Relaxed structures: Im-3m Cs(110) on R-3m B(11-20)

4 cells of Cs(110) on 3 of B(11-20), with [1-10] along [1-100]; the film is strained by +1.5% and −2.7% in the plane and +1.2% along its normal. The learned potential PET-MAD placed the film on the substrate, for up to three pairs of terminations. DFT then relaxed up to 6 Å on each side of the interface, with the rest of the substrate held and the rest of the film rigid, and the same atoms of each slab alone.

The strained slab of Im-3m Cs(110) alone (Cs12), relaxed in r2SCAN+rVV10:
12
Lattice="-4.7586 7.0191 0 -10.3534 -7.0191 0 0 0 22.4" pbc="T T F"
Cs -7.365 -4.206 6.807
Cs -12.347 -2.459 6.846
Cs -2.205 -0.714 6.787
Cs -7.176 1.06 6.841
Cs -9.901 -6.175 11.212
Cs -4.724 -2.665 11.212
Cs -9.692 -0.911 11.212
Cs -4.515 2.599 11.212
Cs -7.311 -4.422 15.613
Cs -12.279 -2.667 15.613
Cs -2.135 -0.912 15.613
Cs -7.102 0.843 15.613
